Relaxed structures: F-43m HfPdSn(110) on F-43m AlAs(110)

3 cells of HfPdSn(110) on 4 of AlAs(110), with [1-1-2] along [1-10]; the film is strained by +3.9% and +3.9% in the plane and −3.0% along its normal. The learned potential PET-MAD placed the film on the substrate, for up to three pairs of terminations. DFT then relaxed up to 6 Å on each side of the interface, with the rest of the substrate held and the rest of the film rigid, and the same atoms of each slab alone.

The interface (36 Al, 36 As, 30 Hf, 30 Pd and 30 Sn atoms), relaxed in r2SCAN+rVV10:
162
Lattice="8.0146 0 0 0 11.3344 0 0 0 51.2" pbc="T T F"
As 2 4.08 6.632
As 6.007 4.08 6.632
As 2 9.747 6.632
As 6.007 9.747 6.632
Al 4.004 5.238 7.311
Al 8.011 5.238 7.311
Al 4.004 10.906 7.311
Al 8.011 10.906 7.311
Al 2.004 2.849 8.754
Al 6.012 2.849 8.754
Al 2.004 8.516 8.754
Al 6.012 8.516 8.754
As -0.001 1.425 8.867
As 4.007 1.425 8.867
As -0.001 7.093 8.867
As 4.007 7.093 8.867
As 2.005 4.222 10.831
As 6.012 4.222 10.831
As 2.005 9.889 10.831
As 6.012 9.889 10.831
Al 0.002 5.653 10.87
Al 4.009 5.653 10.87
Al 0.002 11.32 10.87
Al 4.009 11.32 10.87
As 0 1.417 12.853
As 4.007 1.417 12.853
Al 2.004 2.834 12.853
Al 6.011 2.834 12.853
As 0 7.084 12.853
As 4.007 7.084 12.853
Al 2.004 8.501 12.853
Al 6.011 8.501 12.853
Al 0 0 14.857
Al 4.007 0 14.857
As 2.004 4.25 14.857
As 6.011 4.25 14.857
Al 0 5.667 14.857
Al 4.007 5.667 14.857
As 2.004 9.918 14.857
As 6.011 9.918 14.857
As 0 1.417 16.86
As 4.007 1.417 16.86
Al 2.004 2.834 16.86
Al 6.011 2.834 16.86
As 0 7.084 16.86
As 4.007 7.084 16.86
Al 2.004 8.501 16.86
Al 6.011 8.501 16.86
As 6.026 4.322 18.845
As 2.038 9.981 18.831
Al 7.956 11.258 18.809
Al 4.08 0.006 18.857
As 2.001 4.219 18.875
Al 0.041 5.7 18.873
Al 3.98 5.678 18.878
As 5.988 9.804 18.925
As 7.872 1.342 20.756
As 4.105 1.462 20.816
Al 1.932 2.623 20.755
As 0.129 7.209 20.844
Al 6.037 2.965 20.87
Al 2.089 8.671 20.874
As 3.922 7.033 20.957
Al 5.994 8.386 20.982
Al 0.461 5.676 22.684
As 6.174 4.603 22.77
Al 3.65 5.373 22.811
Al 4.229 0.251 22.944
As 1.839 3.631 22.907
As 2.124 10.178 22.861
Al 7.955 0.282 22.952
As 5.89 9.677 23.087
Hf 7.622 3.859 24.872
Pd 4.777 5.114 24.982
Sn 1.984 6.258 24.994
Hf 4.666 7.998 25.029
Hf 2.073 0.407 25.064
Sn 4.831 2.137 25.053
Pd 7.493 1.254 25.174
Pd 2.127 8.965 25.164
Sn 7.552 9.865 25.353
Hf 3.445 4.106 27.116
Sn 6.162 5.991 27.106
Pd 0.795 5.042 27.154
Pd 6.018 8.785 27.225
Hf 6.026 0.337 27.297
Pd 3.421 1.311 27.259
Sn 0.826 2.265 27.275
Hf 0.734 7.848 27.26
Sn 3.454 9.855 27.267
Hf 7.426 4.119 29.338
Pd 4.772 5.066 29.331
Hf 2.062 0.323 29.397
Pd 7.428 1.289 29.403
Sn 4.805 2.29 29.391
Sn 2.139 6.003 29.352
Hf 4.724 7.853 29.382
Pd 2.087 8.816 29.395
Sn 7.468 9.803 29.368
Hf 6.077 0.321 31.531
Pd 3.429 1.281 31.532
Sn 0.798 2.253 31.529
Hf 3.406 4.099 31.531
Pd 0.758 5.059 31.532
Sn 6.141 6.032 31.529
Hf 0.734 7.877 31.531
Pd 6.101 8.838 31.532
Sn 3.469 9.81 31.529
Hf 2.07 0.321 33.692
Pd 7.436 1.281 33.693
Sn 4.805 2.253 33.69
Hf 7.413 4.099 33.692
Pd 4.765 5.059 33.693
Sn 2.133 6.032 33.69
Hf 4.741 7.877 33.692
Pd 2.093 8.838 33.693
Sn 7.476 9.81 33.69
Hf 6.077 0.321 35.853
Pd 3.429 1.281 35.854
Sn 0.798 2.253 35.852
Hf 3.406 4.099 35.853
Pd 0.758 5.059 35.854
Sn 6.141 6.032 35.852
Hf 0.734 7.877 35.853
Pd 6.101 8.838 35.854
Sn 3.469 9.81 35.852
Hf 2.07 0.321 38.015
Pd 7.436 1.281 38.015
Sn 4.805 2.253 38.013
Hf 7.413 4.099 38.015
Pd 4.765 5.059 38.015
Sn 2.133 6.032 38.013
Hf 4.741 7.877 38.015
Pd 2.093 8.838 38.015
Sn 7.476 9.81 38.013
Hf 6.077 0.321 40.176
Pd 3.429 1.281 40.177
Sn 0.798 2.253 40.174
Hf 3.406 4.099 40.176
Pd 0.758 5.059 40.177
Sn 6.141 6.032 40.174
Hf 0.734 7.877 40.176
Pd 6.101 8.838 40.177
Sn 3.469 9.81 40.174
Pd 7.432 1.279 42.316
Sn 4.819 2.262 42.333
Pd 4.76 5.057 42.316
Sn 2.147 6.04 42.333
Pd 2.088 8.835 42.316
Sn 7.49 9.818 42.333
Hf 2.075 0.323 42.381
Hf 7.418 4.101 42.381
Hf 4.746 7.88 42.381
Hf 6.025 0.28 44.363
Pd 3.429 1.283 44.402
Hf 3.353 4.058 44.363
Pd 0.757 5.061 44.402
Hf 0.681 7.836 44.363
Pd 6.1 8.84 44.402
Sn 0.784 2.243 44.594
Sn 6.127 6.021 44.594
Sn 3.455 9.799 44.594

The strained slab of F-43m HfPdSn(110) alone (30 Hf, 30 Pd and 30 Sn atoms), relaxed in r2SCAN+rVV10:
90
Lattice="8.0146 0 0 0 11.3344 0 0 0 33.6" pbc="T T F"
Sn 4.791 2.247 6.991
Sn 2.119 6.025 6.991
Sn 7.461 9.802 6.99
Hf 2.039 0.3 7.223
Pd 7.503 1.331 7.207
Hf 7.383 4.079 7.222
Pd 4.832 5.109 7.207
Hf 4.712 7.857 7.222
Pd 2.16 8.887 7.207
Hf 6.107 0.345 9.2
Hf 3.436 4.123 9.2
Hf 0.764 7.901 9.2
Pd 3.416 1.272 9.259
Sn 0.84 2.286 9.277
Pd 0.744 5.05 9.259
Sn 6.183 6.064 9.277
Pd 6.088 8.828 9.259
Sn 3.511 9.842 9.277
Hf 2.078 0.328 11.411
Pd 7.457 1.296 11.404
Sn 4.828 2.271 11.393
Hf 7.421 4.106 11.411
Pd 4.786 5.074 11.404
Sn 2.156 6.049 11.393
Hf 4.75 7.884 11.411
Pd 2.114 8.852 11.404
Sn 7.499 9.828 11.393
Hf 6.101 0.339 13.557
Pd 3.453 1.299 13.558
Sn 0.821 2.272 13.555
Hf 3.429 4.117 13.557
Pd 0.781 5.077 13.558
Sn 6.164 6.05 13.555
Hf 0.757 7.895 13.557
Pd 6.124 8.856 13.558
Sn 3.493 9.828 13.555
Hf 2.093 0.339 15.719
Pd 7.46 1.299 15.719
Sn 4.828 2.272 15.717
Hf 7.436 4.117 15.719
Pd 4.788 5.077 15.719
Sn 2.157 6.05 15.717
Hf 4.765 7.895 15.719
Pd 2.117 8.856 15.719
Sn 7.5 9.828 15.717
Hf 6.101 0.339 17.88
Pd 3.453 1.299 17.88
Sn 0.821 2.272 17.878
Hf 3.429 4.117 17.88
Pd 0.781 5.077 17.88
Sn 6.164 6.05 17.878
Hf 0.757 7.895 17.88
Pd 6.124 8.856 17.88
Sn 3.493 9.828 17.878
Hf 2.093 0.339 20.041
Pd 7.46 1.299 20.042
Sn 4.828 2.272 20.039
Hf 7.436 4.117 20.041
Pd 4.788 5.077 20.042
Sn 2.157 6.05 20.039
Hf 4.765 7.895 20.041
Pd 2.117 8.856 20.042
Sn 7.5 9.828 20.039
Hf 6.101 0.339 22.202
Pd 3.453 1.299 22.203
Sn 0.821 2.272 22.2
Hf 3.429 4.117 22.202
Pd 0.781 5.077 22.203
Sn 6.164 6.05 22.2
Hf 0.757 7.895 22.202
Pd 6.124 8.856 22.203
Sn 3.493 9.828 22.2
Pd 7.455 1.297 24.342
Pd 4.783 5.075 24.342
Pd 2.112 8.853 24.342
Hf 2.098 0.341 24.407
Sn 4.842 2.28 24.36
Hf 7.441 4.12 24.407
Sn 2.17 6.058 24.36
Hf 4.769 7.898 24.407
Sn 7.513 9.836 24.36
Hf 6.048 0.298 26.389
Pd 3.452 1.302 26.428
Hf 3.377 4.076 26.389
Pd 0.78 5.08 26.428
Hf 0.705 7.854 26.389
Pd 6.123 8.858 26.428
Sn 0.807 2.261 26.621
Sn 6.15 6.039 26.621
Sn 3.479 9.818 26.621
